Relaxed crystal structures

CuZnS4 (P21/c), relaxed in r2SCAN+rVV10:
{"group": "P2_1/c", "cell": {"a": 5.824, "b": 5.842, "c": 5.856, "beta": 89.99}, "sites": [["Cu", "2a", 0, 0, 0], ["Zn", "2d", 0.5, 0, 0.5], ["S", "4e", 0.3892, 0.4047, 0.4025], ["S", "4e", 0.9078, 0.106, 0.6036]]}

AgCuS4 (P2/m), relaxed in r2SCANh:
{"group": "P2/m", "cell": {"a": 4.858, "b": 3.741, "c": 5.995, "beta": 89.69}, "sites": [["Cu", "1a", 0, 0, 0], ["Ag", "1h", 0.5, 0.5, 0.5], ["S", "2m", 0.1519, 0, 0.3869], ["S", "2n", 0.6769, 0.5, 0.0878]]}

Cu3SeS5 (Cm), relaxed in r2SCAN+rVV10:
{"group": "Cm", "cell": {"a": 17.878, "b": 3.594, "c": 4.806, "beta": 98.66}, "sites": [["Cu", "2a", 0, 0, 0], ["Cu", "2a", 0.6728, 0, 0.6349], ["Cu", "2a", 0.3424, 0, 0.4165], ["Se", "2a", 0.5425, 0, 0.3576], ["S", "2a", 0.4679, 0, 0.678], ["S", "2a", 0.1417, 0, 0.9197], ["S", "2a", 0.2053, 0, 0.3058], ["S", "2a", 0.8698, 0, 0.1198], ["S", "2a", 0.8069, 0, 0.732]]}

Cu3SeS5 (P2/m), relaxed in r2SCAN+rVV10:
{"group": "P2/m", "cell": {"a": 4.739, "b": 3.604, "c": 17.597, "beta": 89.97}, "sites": [["Cu", "1a", 0, 0, 0], ["Cu", "2n", 0.5056, 0.5, 0.1769], ["Cu", "2m", 0.0006, 0, 0.3374], ["Cu", "1h", 0.5, 0.5, 0.5], ["Se", "2n", 0.3132, 0.5, 0.0422], ["S", "2m", 0.8238, 0, 0.1398], ["S", "2m", 0.1685, 0, 0.2089], ["S", "2n", 0.6731, 0.5, 0.3038], ["S", "2n", 0.3287, 0.5, 0.3722], ["S", "2m", 0.829, 0, 0.4654]]}

Cu3SeS5 (P21/c), relaxed in r2SCAN+rVV10:
{"group": "P2_1/c", "cell": {"a": 17.466, "b": 5.812, "c": 5.833, "beta": 90.13}, "sites": [["Cu", "2a", 0, 0, 0], ["Cu", "4e", 0.1764, 0.0037, 0.4997], ["Cu", "4e", 0.3373, -0.001, -0.0004], ["Cu", "2d", 0.5, 0, 0.5], ["Se", "4e", 0.9598, 0.1107, 0.613], ["S", "4e", 0.1412, 0.3961, 0.3931], ["S", "4e", 0.4663, 0.3999, 0.3998], ["S", "4e", 0.7926, 0.3998, 0.4049], ["S", "4e", 0.3046, 0.1012, 0.6004], ["S", "4e", 0.6288, 0.1005, 0.6002]]}
